Relaxed structures from a DFT study of interstitial H in amorphous In-Ga oxide (In:Ga = 3:1)

They can include metastable forms and reference structures, such as a clean host or a free molecule. Learned potentials proposed many of the starting structures, and made any amorphous part.

A periodic cell (Ga18HIn54O108, charge +1), relaxed in r2SCAN:
181
Lattice="13.272 0 0 0 13.272 0 0 0 13.272" pbc="T T T"
O 8.662 7.341 0.045
O 5.826 2.441 0.142
O 7.978 12.772 0.054
O 5.188 12.947 0.226
O 8.577 4.75 0.264
O 3.669 5.206 0.34
O 9.2 9.868 0.295
O 3.263 2.297 0.401
O 11.417 2.77 0.442
O 1.107 6.966 0.469
In 12.161 0.579 0.833
O 5.887 7.287 0.786
O 3.536 10.455 0.75
Ga 12.767 10.712 0.936
In 9.554 11.773 1.038
Ga 7.409 6.15 1.086
In 6.88 0.868 1.193
In 12.747 4.217 1.176
O 11.301 5.795 1.251
In 12.54 7.587 1.267
O 6.316 10.418 1.269
In 9.61 2.92 1.435
In 4.693 3.737 1.478
O 1.516 3.998 1.593
Ga 9.107 8.614 1.648
In 4.945 8.928 1.942
In 4.242 12.073 1.948
In 2.018 1.867 1.994
O 6.448 4.755 1.979
In 2.307 6.009 2.04
O 11.415 11.378 1.997
O 0.07 9.44 2.157
O 10.825 8.255 2.338
O 0.259 0.782 2.441
O 10.653 1.191 2.417
O 8.455 6.901 2.543
O 7.961 2.061 2.596
O 3.176 7.931 2.602
Ga 10.154 6.052 2.69
O 8.588 12.224 2.846
O 5.837 0.034 2.878
O 2.919 0.093 3.039
O 9.396 4.371 2.957
O 3.726 2.766 3.054
O 12.26 3.734 3.098
O 0.478 6.673 3.101
O 8.259 9.369 3.164
In 6.962 11.048 3.336
O 3.798 5.343 3.452
O 4.864 10.704 3.486
In 7.462 3.93 3.615
In 11.616 10.044 3.631
O 5.887 7.958 3.665
In 1.493 8.669 3.705
In 9.079 0.685 3.827
In 12.134 1.852 3.861
O 2 10.745 3.885
In 1.054 12.671 4.021
In 4.722 1.27 4.183
Ga 7.663 7.866 4.159
In 12.887 5.154 4.413
O 10.838 6.189 4.434
Ga 3.431 3.926 4.652
In 4.386 6.969 4.671
O 6.016 3.003 4.773
O 12.505 11.756 4.755
O 1.548 4.307 4.943
O 13.086 9.085 5.044
O 10.734 0.977 5.145
O 0.395 1.088 5.062
O 7.846 6.037 5.097
In 3.602 11.294 5.121
O 10.394 9.389 5.177
Ga 9.558 5.327 5.541
O 2.556 7.699 5.456
O 7.946 0.824 5.57
O 3.284 2.271 5.59
O 9.082 3.573 5.609
O 7.182 11.001 5.649
O 4.641 13.055 5.709
O 12.2 3.514 5.888
In 11.493 7.787 5.935
O 7.945 8.547 5.936
O 9.757 11.956 5.901
H 9.121 12.693 6
Ga 8.991 10.177 6.13
Ga 11.511 12.686 6.122
O 3.876 5.126 6.169
O 13.044 6.335 6.208
Ga 0.27 10.515 6.202
O 1.644 11.864 6.208
In 1.015 2.603 6.263
In 7.297 2.76 6.529
In 1.86 5.829 6.472
O 5.468 7.376 6.508
O 4.273 10 6.512
In 6.599 12.86 6.497
In 10.482 2.333 6.818
Ga 7.004 6.382 6.794
In 6.213 9.356 6.876
O 10.322 6.118 7.036
O 6.543 4.623 7.322
O 12.241 11.295 7.307
In 3.895 1.331 7.428
In 2.986 8.707 7.418
O 11.67 0.683 7.507
O 5.979 1.472 7.569
In 12.231 4.925 7.649
O 1.002 4.188 7.746
O 1.108 9.629 7.69
Ga 4.742 4.626 7.787
O 1.743 1.383 7.887
O 11.405 8.536 7.92
O 9.297 10.238 8.019
O 8.695 2.245 8.113
O 1.928 6.981 8.173
In 1.556 12.562 8.156
O 7.747 7.036 8.343
O 3.827 3.197 8.428
O 11.089 3.472 8.478
Ga 11.162 10.365 8.53
O 7.063 12.515 8.486
O 3.608 12.711 8.472
In 0.133 8.103 8.817
O 6.017 10.092 8.821
In 9.828 7.153 8.886
O 4.854 5.784 9.226
O 12.173 6.355 9.236
In 1.909 3.118 9.344
In 7.176 1.328 9.422
O 3.748 8.547 9.368
In 11.736 0.441 9.523
In 5.228 12.006 9.518
In 8.623 11.55 9.577
O 10.773 11.805 9.723
In 9.576 3.556 9.84
In 6.813 6.042 10.031
In 3.042 6.611 9.971
O 0.424 12.555 9.957
O 12.358 9.609 10.061
O 0.068 1.974 10.151
Ga 5.272 9.095 10.198
O 7.568 3.217 10.388
O 8.944 5.734 10.368
O 8.441 0.112 10.569
O 5.563 0.533 10.589
O 1.958 4.882 10.614
O 9.822 8.52 10.595
O 1.02 7.502 10.703
O 10.58 1.654 10.834
O 6.458 7.95 10.998
O 2.756 2.255 11.108
In 13.069 5.795 11.051
O 11.078 4.464 11.212
O 7.632 10.648 11.182
O 4.855 10.7 11.281
In 0.034 11.004 11.322
In 1.309 0.701 11.418
Ga 11.434 8.694 11.442
In 12.167 2.763 11.733
O 1.897 10.138 11.652
O 6.13 5.299 11.947
O 3.734 7.444 11.867
In 8.182 8.808 11.898
O 2.931 12.834 11.921
Ga 9.328 0.661 12.041
In 4.37 1.169 12.17
O 11.724 7.062 12.225
Ga 3.306 11.105 12.321
In 7.253 3.554 12.386
In 9.965 5.842 12.359
In 1.911 8.267 12.431
O 0.201 4.37 12.483
In 2.247 3.848 12.557
In 6.48 11.441 12.715
Ga 4.916 6.408 12.774
O 12.38 9.569 12.78
O 0.369 1.621 12.985
O 10.646 12.999 12.961
O 8.59 2.029 13.064
O 0.107 12.086 13.17

A periodic cell (Ga18HIn54O108, charge +1), relaxed in HSE06:
181
Lattice="13.272 0 0 0 13.272 0 0 0 13.272" pbc="T T T"
O 8.664 7.35 0.038
O 5.82 2.438 0.117
O 7.963 12.763 0.071
O 8.569 4.763 0.234
O 5.181 12.937 0.203
O 3.667 5.186 0.349
O 9.183 9.871 0.312
O 3.247 2.286 0.398
O 11.426 2.769 0.442
O 1.1 6.977 0.505
In 12.174 0.547 0.82
O 5.878 7.265 0.793
O 3.56 10.495 0.768
Ga 12.738 10.676 0.935
In 9.543 11.769 1.046
Ga 7.415 6.146 1.08
In 6.861 0.864 1.169
In 12.742 4.209 1.172
O 11.343 5.81 1.303
O 6.316 10.397 1.272
In 9.62 2.858 1.409
In 12.575 7.575 1.389
In 4.694 3.714 1.452
O 1.508 4.001 1.583
Ga 9.133 8.599 1.651
In 2.03 1.878 2.014
O 6.448 4.728 1.962
In 4.946 8.928 1.95
O 11.402 11.359 1.999
In 4.251 12.097 1.958
In 2.308 6.014 2.055
O 0.092 9.456 2.185
O 10.851 8.32 2.347
O 0.273 0.783 2.418
O 10.666 1.164 2.412
O 8.482 6.872 2.533
O 7.978 2.011 2.568
O 3.17 7.952 2.603
Ga 10.14 5.973 2.696
O 5.799 0.093 2.843
O 9.389 4.302 2.919
O 8.576 12.204 2.855
O 2.913 0.105 3.042
O 3.73 2.795 3.05
O 12.293 3.719 3.105
O 0.497 6.676 3.136
O 8.253 9.333 3.16
In 6.976 11.007 3.337
O 3.771 5.374 3.48
O 4.885 10.734 3.491
In 7.468 3.866 3.564
In 11.622 10.056 3.648
O 5.88 7.954 3.669
In 1.512 8.696 3.73
In 9.09 0.659 3.822
In 12.143 1.832 3.835
O 2.016 10.766 3.929
In 1.063 12.681 4.029
In 4.721 1.292 4.183
Ga 7.657 7.855 4.169
In 12.879 5.143 4.424
O 10.829 6.163 4.428
Ga 3.413 3.948 4.66
In 4.379 6.985 4.687
O 6.062 2.981 4.759
O 12.514 11.779 4.755
O 0.434 1.129 5.021
O 1.54 4.314 4.967
O 10.746 0.985 5.133
O 7.863 6.075 5.115
O 13.092 9.104 5.054
In 3.625 11.312 5.132
O 10.403 9.389 5.193
O 2.557 7.705 5.469
O 7.969 0.822 5.565
O 3.319 2.29 5.585
O 9.091 3.595 5.624
Ga 9.553 5.348 5.567
O 7.175 11.02 5.653
O 4.661 13.067 5.698
O 12.21 3.521 5.907
O 7.924 8.583 5.935
O 9.75 11.96 5.883
In 11.502 7.798 5.95
H 9.12 12.696 5.987
Ga 8.99 10.181 6.138
Ga 11.501 12.68 6.122
O 3.859 5.138 6.184
O 13.035 6.335 6.203
Ga 0.273 10.522 6.227
O 1.634 11.87 6.248
In 1 2.619 6.268
In 7.312 2.767 6.524
In 1.85 5.843 6.481
O 5.473 7.391 6.501
O 4.253 9.984 6.499
In 6.614 12.88 6.492
In 10.483 2.335 6.807
Ga 6.993 6.388 6.796
In 6.198 9.377 6.866
O 10.329 6.151 7.039
O 6.531 4.626 7.292
O 12.213 11.28 7.296
In 3.913 1.363 7.423
In 2.972 8.714 7.436
O 11.655 0.679 7.503
O 5.991 1.486 7.558
In 12.235 4.926 7.651
O 1.091 9.599 7.696
O 1 4.194 7.753
Ga 4.743 4.636 7.787
O 1.759 1.41 7.872
O 11.397 8.529 7.943
O 9.293 10.258 8.023
O 8.693 2.238 8.103
O 1.932 6.982 8.182
In 1.586 12.607 8.165
O 7.745 7.033 8.34
O 3.83 3.21 8.432
O 11.054 3.499 8.448
Ga 11.155 10.363 8.538
O 7.061 12.525 8.482
O 3.626 12.747 8.461
In 0.128 8.094 8.833
O 5.984 10.118 8.803
In 9.812 7.162 8.884
O 4.863 5.792 9.225
O 12.2 6.336 9.233
In 1.917 3.132 9.344
In 7.18 1.329 9.416
O 3.754 8.539 9.373
In 11.744 0.423 9.511
In 5.23 12.033 9.517
In 8.618 11.562 9.58
O 10.764 11.81 9.714
In 9.576 3.541 9.832
O 0.438 12.539 9.949
In 6.805 6.09 10.039
In 3.049 6.606 9.971
O 0.066 1.969 10.132
O 12.363 9.609 10.074
Ga 5.272 9.124 10.19
O 8.932 5.742 10.348
O 7.596 3.191 10.398
O 8.426 0.111 10.573
O 5.548 0.56 10.569
O 1.973 4.881 10.623
O 9.826 8.515 10.6
O 1.011 7.485 10.71
O 10.595 1.623 10.821
O 6.466 7.987 10.989
O 2.744 2.259 11.11
In 13.06 5.783 11.053
O 11.045 4.427 11.212
O 7.633 10.655 11.188
O 4.853 10.721 11.274
In 0.06 10.983 11.328
In 1.305 0.707 11.39
Ga 11.446 8.669 11.445
In 12.159 2.747 11.724
O 1.906 10.118 11.7
O 6.125 5.303 11.93
O 3.712 7.408 11.879
In 8.197 8.825 11.901
O 2.913 12.832 11.904
Ga 9.33 0.66 12.03
In 4.355 1.156 12.159
O 11.694 7.016 12.182
In 9.934 5.844 12.31
Ga 3.311 11.113 12.335
In 7.25 3.558 12.374
In 1.893 8.236 12.429
O 0.195 4.353 12.471
In 2.24 3.845 12.558
In 6.481 11.426 12.73
Ga 4.908 6.389 12.783
O 12.395 9.532 12.778
O 0.323 1.583 12.934
O 8.585 2.029 13.043
O 10.62 13.006 12.988
O 0.072 12.05 13.166

A periodic cell (Ga18HIn54O108, charge -1), relaxed in r2SCAN:
181
Lattice="13.272 0 0 0 13.272 0 0 0 13.272" pbc="T T T"
O 5.888 2.31 0.241
O 8.484 4.904 0.168
O 3.646 5.114 0.419
O 8.645 7.428 0.36
O 6.451 9.926 0.441
O 9.331 9.896 0.371
O 5.176 12.857 0.37
O 3.28 2.269 0.461
O 11.461 2.703 0.506
O 1.107 6.767 0.47
O 3.554 10.364 0.67
In 12.263 0.518 0.789
O 5.871 7.081 0.845
Ga 12.798 10.687 0.836
In 9.618 11.81 0.953
In 12.711 4.21 1.228
Ga 7.456 6.125 1.261
In 6.883 0.657 1.357
O 11.305 5.8 1.403
In 12.574 7.513 1.373
In 9.665 2.639 1.514
In 4.751 3.672 1.499
O 1.474 3.96 1.646
O 0.507 9.31 1.561
Ga 9.282 8.652 1.748
In 5.07 8.901 1.717
O 11.528 11.408 1.956
In 4.024 12.003 1.972
In 2.038 1.911 2.088
O 6.512 4.645 2.082
In 2.306 5.958 2.078
O 0.316 0.765 2.409
O 10.683 0.954 2.429
O 11.026 8.531 2.406
O 3.258 7.927 2.565
O 8.398 12.29 2.612
O 8.005 1.855 2.677
Ga 10.121 5.805 2.79
O 8.556 6.831 2.762
O 9.37 4.158 2.899
O 5.756 13.185 3.005
O 2.942 0.169 3.097
O 3.749 2.807 3.113
O 0.497 6.681 3.149
O 12.225 3.679 3.154
O 8.275 9.402 3.169
O 4.986 10.573 3.245
O 3.778 5.384 3.534
In 1.548 8.802 3.519
O 2.245 10.863 3.533
In 6.986 11.064 3.463
O 5.974 7.982 3.581
In 7.501 3.682 3.67
In 12.165 1.734 3.795
In 11.491 10.325 3.766
In 9.144 0.389 4.004
In 1.097 12.668 4.078
In 4.698 1.253 4.236
Ga 7.708 7.876 4.216
In 12.876 5.099 4.468
O 10.796 6.085 4.501
In 4.345 7.143 4.512
O 12.442 12.045 4.601
Ga 3.475 3.947 4.73
O 5.925 3.035 4.839
O 13.21 9.317 4.822
O 0.496 1.195 5.001
O 1.561 4.329 4.98
In 3.661 11.254 5.052
O 10.731 1.141 5.164
O 10.428 9.277 5.181
O 7.779 6.122 5.261
O 9.876 11.894 5.27
O 2.552 7.818 5.447
O 7.802 0.967 5.502
O 3.297 2.267 5.644
O 7.192 11.072 5.624
O 8.963 3.664 5.661
Ga 9.47 5.414 5.696
O 4.655 13.002 5.742
O 8.024 8.687 5.939
O 12.21 3.578 6.016
In 11.51 7.743 5.952
Ga 9.087 10.328 5.993
O 1.708 11.726 6.021
Ga 11.414 12.744 6.054
O 13.054 6.348 6.2
In 1.01 2.639 6.315
O 3.821 5.092 6.276
O 5.354 7.428 6.415
Ga 0.307 10.29 6.394
In 1.866 5.911 6.464
O 4.385 10.025 6.463
In 6.668 12.9 6.516
In 7.2 2.762 6.606
In 10.418 2.425 6.838
Ga 6.737 6.284 6.824
In 6.299 9.319 6.888
O 10.324 6.197 7.123
O 12.506 11.59 7.297
In 3.815 1.228 7.442
O 6.395 4.561 7.438
In 3.139 8.718 7.444
O 12.278 9.04 7.408
O 11.333 0.647 7.544
O 5.919 1.407 7.67
O 1.041 4.215 7.8
In 12.251 4.976 7.75
O 9.584 10.648 7.82
O 1.66 1.256 7.862
Ga 4.58 4.521 7.883
O 1.428 9.928 7.938
O 8.617 2.288 8.143
In 1.515 12.349 8.066
O 1.95 7.072 8.175
O 7.371 7.077 8.357
Ga 11.383 10.485 8.434
O 3.774 3.045 8.525
O 11.021 3.54 8.517
H 10.191 8.55 8.474
O 7.099 12.45 8.498
O 3.559 12.649 8.504
O 6.037 10.01 8.812
In 0.266 8.186 8.927
In 9.404 7.14 8.977
O 4.672 5.731 9.263
O 12.336 6.428 9.264
In 1.86 3.082 9.407
O 3.803 8.491 9.411
In 5.223 11.912 9.42
In 11.797 0.526 9.507
In 7.158 1.242 9.473
In 8.771 11.555 9.571
O 11.011 11.794 9.829
In 9.498 3.533 9.886
O 0.464 12.579 9.949
O 12.169 9.463 10.016
In 6.601 5.983 10.078
In 2.957 6.647 10.097
O 0.056 2.017 10.168
Ga 5.315 9.05 10.237
O 8.716 5.589 10.251
O 8.59 0.117 10.489
O 7.513 3.057 10.493
O 1.931 4.851 10.685
O 5.697 0.229 10.816
O 10.6 1.721 10.824
O 1.076 7.556 10.832
O 6.402 7.878 11.11
O 9.565 8.076 11.111
O 7.7 10.618 11.076
O 2.781 2.193 11.153
In 13.055 5.889 11.162
O 4.774 10.676 11.175
In 13.058 11.066 11.216
O 10.979 4.58 11.274
In 1.317 0.64 11.441
Ga 11.23 8.696 11.519
O 1.706 10.15 11.716
In 12.123 2.841 11.757
O 5.906 5.116 11.893
Ga 9.344 0.706 12.024
O 3.664 7.447 12.024
O 2.947 12.807 12.026
Ga 3.229 11.031 12.245
In 4.385 1.105 12.271
In 9.823 6.072 12.268
In 7.865 8.925 12.332
O 11.781 7.149 12.401
In 6.433 11.643 12.415
In 7.238 3.535 12.471
O 0.146 4.381 12.525
In 2.195 3.782 12.607
O 12.002 9.918 12.616
In 1.857 8.339 12.681
Ga 4.853 6.312 12.811
O 0.396 1.675 12.937
O 10.681 13.048 12.909
O 8.696 2.106 13.035
O 0.132 12.136 13.119
O 7.99 12.826 13.21

A periodic cell (Ga18HIn54O108, charge -1), relaxed in HSE06:
181
Lattice="13.272 0 0 0 13.272 0 0 0 13.272" pbc="T T T"
O 8.467 4.937 0.115
O 5.856 2.334 0.191
O 8.613 7.447 0.347
O 9.391 9.914 0.322
O 5.171 12.865 0.299
O 3.622 5.117 0.419
O 6.476 9.89 0.436
O 3.246 2.264 0.451
O 11.457 2.71 0.496
O 1.122 6.981 0.569
O 3.601 10.444 0.723
In 12.237 0.503 0.786
O 5.83 7.081 0.857
Ga 12.728 10.677 0.911
In 9.562 11.82 0.997
In 12.701 4.207 1.219
Ga 7.436 6.13 1.234
In 6.863 0.717 1.312
O 11.367 5.815 1.441
In 9.678 2.611 1.51
In 4.724 3.659 1.476
In 12.599 7.546 1.5
O 1.465 3.984 1.619
Ga 9.262 8.659 1.692
In 5.073 8.931 1.743
O 6.497 4.614 2.023
O 11.419 11.39 1.973
In 4.084 12.09 1.991
In 2.025 1.921 2.098
In 2.304 5.987 2.102
O 0.194 9.473 2.101
O 0.303 0.77 2.387
O 10.684 0.948 2.431
O 10.946 8.432 2.418
O 3.263 7.96 2.607
O 8.022 1.844 2.654
O 8.51 6.775 2.745
O 8.36 12.276 2.667
O 9.373 4.16 2.849
Ga 10.116 5.824 2.768
O 5.678 0.067 2.912
O 2.9 0.177 3.097
O 3.718 2.842 3.104
O 12.261 3.655 3.149
O 8.277 9.359 3.13
O 0.517 6.649 3.184
O 5.035 10.644 3.234
In 7.032 10.987 3.51
In 7.509 3.672 3.605
O 3.76 5.415 3.552
O 5.97 8.019 3.594
O 2.272 10.869 3.641
In 1.608 8.819 3.65
In 11.689 10.175 3.689
In 12.167 1.725 3.783
In 9.147 0.377 4.019
In 1.09 12.656 4.102
In 4.697 1.312 4.239
Ga 7.716 7.851 4.196
In 12.861 5.087 4.462
O 10.799 6.08 4.482
In 4.362 7.155 4.524
O 12.448 11.971 4.614
Ga 3.444 3.972 4.728
O 5.96 3.057 4.8
O 0.502 1.195 4.981
O 1.546 4.323 4.992
O 13.267 9.249 4.964
In 3.673 11.31 5.101
O 10.746 1.131 5.15
O 10.509 9.329 5.172
O 7.805 6.142 5.267
O 9.799 11.967 5.408
O 7.784 0.983 5.467
O 2.575 7.796 5.47
O 3.32 2.287 5.642
O 7.157 11.079 5.64
O 8.988 3.667 5.651
Ga 9.487 5.415 5.676
O 4.683 13.036 5.724
O 8.041 8.725 5.897
O 12.216 3.568 6.006
In 11.518 7.761 5.984
Ga 9.142 10.322 6.012
O 1.694 11.754 6.083
Ga 11.408 12.724 6.056
O 13.043 6.338 6.191
In 0.995 2.631 6.308
O 3.801 5.095 6.282
O 5.396 7.434 6.395
O 4.367 9.982 6.418
In 1.851 5.91 6.46
Ga 0.296 10.318 6.457
In 6.693 12.921 6.51
In 7.22 2.771 6.569
In 10.422 2.412 6.823
Ga 6.754 6.281 6.814
In 6.302 9.343 6.849
O 10.324 6.223 7.097
O 12.469 11.586 7.328
In 3.833 1.246 7.438
O 6.397 4.554 7.389
O 11.388 0.672 7.53
In 3.12 8.737 7.455
O 12.242 9.04 7.479
O 5.93 1.433 7.64
In 12.248 4.964 7.716
O 1.03 4.201 7.789
O 1.678 1.268 7.855
Ga 4.597 4.508 7.859
O 9.552 10.56 7.866
O 1.417 9.918 7.975
O 8.615 2.273 8.119
In 1.53 12.382 8.097
O 1.942 7.077 8.158
O 7.388 7.059 8.35
O 3.773 3.051 8.519
O 10.978 3.575 8.468
Ga 11.357 10.493 8.476
O 7.096 12.474 8.488
O 3.577 12.655 8.473
H 10.291 8.496 8.555
O 5.996 10.042 8.768
In 0.244 8.174 8.923
In 9.398 7.137 8.956
O 4.704 5.711 9.24
O 12.354 6.399 9.224
In 1.857 3.081 9.386
O 3.814 8.466 9.396
In 5.233 11.951 9.427
In 11.783 0.489 9.499
In 7.15 1.272 9.456
In 8.747 11.58 9.565
O 10.93 11.817 9.802
In 9.507 3.523 9.868
In 2.973 6.597 10.025
O 0.453 12.53 9.974
O 0.046 2 10.136
In 6.605 6.02 10.085
O 12.192 9.505 10.088
O 8.721 5.612 10.247
Ga 5.318 9.077 10.201
O 8.524 0.122 10.521
O 7.549 3.066 10.489
O 5.633 0.326 10.732
O 1.935 4.836 10.665
O 10.601 1.685 10.811
O 1.062 7.493 10.775
O 2.754 2.206 11.147
In 13.014 5.828 11.104
O 6.415 7.915 11.071
O 9.581 8.123 11.129
O 7.676 10.638 11.065
O 10.963 4.517 11.241
O 4.793 10.701 11.171
In 13.199 10.979 11.292
In 1.306 0.657 11.391
Ga 11.27 8.657 11.56
In 12.117 2.811 11.746
O 1.824 10.129 11.718
O 5.917 5.13 11.881
Ga 9.337 0.709 12.02
O 3.672 7.368 11.95
O 2.914 12.818 12.005
In 4.362 1.111 12.236
In 9.801 6.061 12.206
O 11.735 7.031 12.314
In 7.893 8.936 12.291
Ga 3.293 11.07 12.293
In 7.241 3.542 12.455
O 0.153 4.376 12.512
In 1.891 8.269 12.514
In 6.448 11.602 12.459
In 2.191 3.788 12.596
O 12.325 9.621 12.723
Ga 4.848 6.29 12.816
O 0.324 1.61 12.88
O 10.638 13.046 12.946
O 8.671 2.095 13.049
O 0.075 12.064 13.146
O 7.962 12.817 13.248

A periodic cell (Ga18In54O108), relaxed in r2SCAN:
180
Lattice="13.272 0 0 0 13.272 0 0 0 13.272" pbc="T T T"
O 8.645 7.362 0.128
O 5.877 2.376 0.189
O 9.516 9.809 0.186
O 8.573 4.777 0.253
O 5.243 12.914 0.284
O 3.283 2.275 0.443
O 3.69 5.151 0.355
O 11.458 2.741 0.491
O 1.126 6.955 0.505
O 6.572 9.851 0.49
O 3.656 10.468 0.73
In 12.202 0.544 0.843
O 5.874 7.091 0.82
Ga 12.783 10.704 0.949
In 9.582 11.73 0.954
In 12.763 4.218 1.204
Ga 7.449 6.1 1.177
In 6.98 0.77 1.27
O 11.361 5.808 1.322
In 12.584 7.594 1.335
In 9.666 2.788 1.507
In 4.749 3.704 1.497
O 1.533 4.005 1.621
Ga 9.213 8.605 1.601
In 5.088 8.913 1.756
O 6.522 4.662 2.042
O 11.428 11.392 1.996
In 4.174 12.138 1.95
In 2.048 1.908 2.07
In 2.359 6.013 2.064
O 0.138 9.478 2.194
O 0.31 0.764 2.434
O 10.896 8.309 2.368
O 10.703 1.067 2.456
O 8.533 6.886 2.606
O 3.27 7.954 2.591
O 8.419 12.319 2.62
O 8.046 1.952 2.669
Ga 10.188 5.973 2.735
O 5.79 0.055 2.904
O 9.431 4.301 2.942
O 8.288 9.417 3.048
O 2.938 0.13 3.093
O 3.763 2.792 3.095
O 12.3 3.715 3.132
O 0.54 6.689 3.141
O 5.014 10.666 3.259
O 3.848 5.381 3.484
In 7.037 11.066 3.47
O 5.979 8.013 3.587
In 7.539 3.785 3.657
In 1.574 8.707 3.704
In 11.671 10.076 3.65
In 12.178 1.814 3.849
O 2.153 10.789 3.814
In 9.161 0.446 3.977
Ga 7.741 7.901 4.136
In 1.104 12.681 4.063
In 4.798 1.317 4.242
In 12.932 5.144 4.439
O 10.876 6.155 4.466
In 4.435 7.077 4.585
Ga 3.541 3.963 4.701
O 5.95 3.139 4.827
O 12.562 11.782 4.759
O 0.5 1.161 5.021
O 1.614 4.336 4.958
O 13.18 9.113 5.068
O 10.468 9.315 5.145
In 3.723 11.321 5.062
O 10.782 1.05 5.175
O 7.897 6.12 5.159
O 7.768 1.031 5.417
O 9.735 11.957 5.439
O 2.604 7.73 5.455
O 3.341 2.294 5.633
O 9.072 3.633 5.643
Ga 9.575 5.38 5.607
O 7.119 11.074 5.617
O 4.712 13.055 5.73
O 12.247 3.542 5.941
O 8.013 8.702 5.85
In 11.56 7.786 5.962
Ga 9.109 10.291 6.023
Ga 11.357 12.631 6.092
O 3.905 5.144 6.224
O 13.082 6.341 6.227
Ga 0.284 10.548 6.223
O 1.694 11.852 6.196
In 1.069 2.647 6.271
O 5.519 7.411 6.434
O 4.303 9.967 6.425
In 1.906 5.867 6.474
In 6.739 12.938 6.495
In 7.285 2.824 6.578
In 10.498 2.355 6.838
Ga 6.999 6.384 6.81
In 6.27 9.377 6.832
O 10.362 6.147 7.091
O 12.211 11.3 7.279
In 3.917 1.333 7.45
O 6.555 4.655 7.417
In 2.977 8.76 7.419
O 11.537 0.609 7.528
O 5.999 1.492 7.628
In 12.271 4.933 7.687
O 1.054 4.214 7.773
Ga 4.732 4.631 7.832
O 1.106 9.698 7.764
O 1.753 1.385 7.891
O 11.415 8.553 7.95
O 9.378 10.395 7.913
O 8.701 2.262 8.114
In 1.571 12.558 8.147
O 1.906 7.029 8.173
O 7.746 7.106 8.33
O 3.858 3.183 8.486
O 11.12 3.471 8.505
Ga 11.2 10.378 8.55
O 7.097 12.511 8.479
O 3.613 12.734 8.496
O 5.992 10.069 8.762
In 9.826 7.189 8.939
In 0.124 8.125 8.879
O 4.835 5.841 9.216
O 12.18 6.359 9.266
In 1.923 3.113 9.374
O 3.716 8.564 9.37
In 11.752 0.446 9.536
In 7.195 1.309 9.453
In 5.257 11.983 9.451
In 8.687 11.56 9.559
O 10.841 11.787 9.787
In 9.594 3.544 9.858
In 6.808 6.07 10.013
In 3.013 6.618 9.978
O 0.462 12.536 9.963
O 12.286 9.571 10.138
O 0.091 1.967 10.162
Ga 5.268 9.087 10.162
O 8.925 5.693 10.33
O 7.613 3.143 10.446
O 8.536 0.129 10.521
O 1.979 4.865 10.642
O 5.648 0.407 10.696
O 1.025 7.482 10.731
O 9.688 8.479 10.704
O 10.614 1.672 10.851
O 6.403 7.931 11.007
O 2.795 2.227 11.131
In 13.018 5.821 11.111
O 7.62 10.651 11.059
O 4.809 10.709 11.18
O 11.075 4.474 11.259
In 0.017 10.979 11.322
In 1.337 0.679 11.429
Ga 11.269 8.761 11.583
O 1.894 10.128 11.68
In 12.187 2.767 11.761
O 6.087 5.208 11.858
O 3.718 7.403 11.896
Ga 9.351 0.664 12.041
O 2.949 12.834 12.026
In 7.95 8.903 12.127
In 4.408 1.152 12.224
In 9.902 5.892 12.323
O 11.663 7.082 12.259
Ga 3.326 11.082 12.3
In 7.274 3.529 12.428
O 0.214 4.375 12.507
In 1.904 8.255 12.453
In 6.45 11.544 12.516
In 2.262 3.824 12.579
Ga 4.924 6.328 12.735
O 12.459 9.519 12.822
O 10.685 13.002 12.941
O 0.379 1.613 12.97
O 8.637 2.016 13.102
O 0.117 12.071 13.163
O 8.014 12.752 13.22
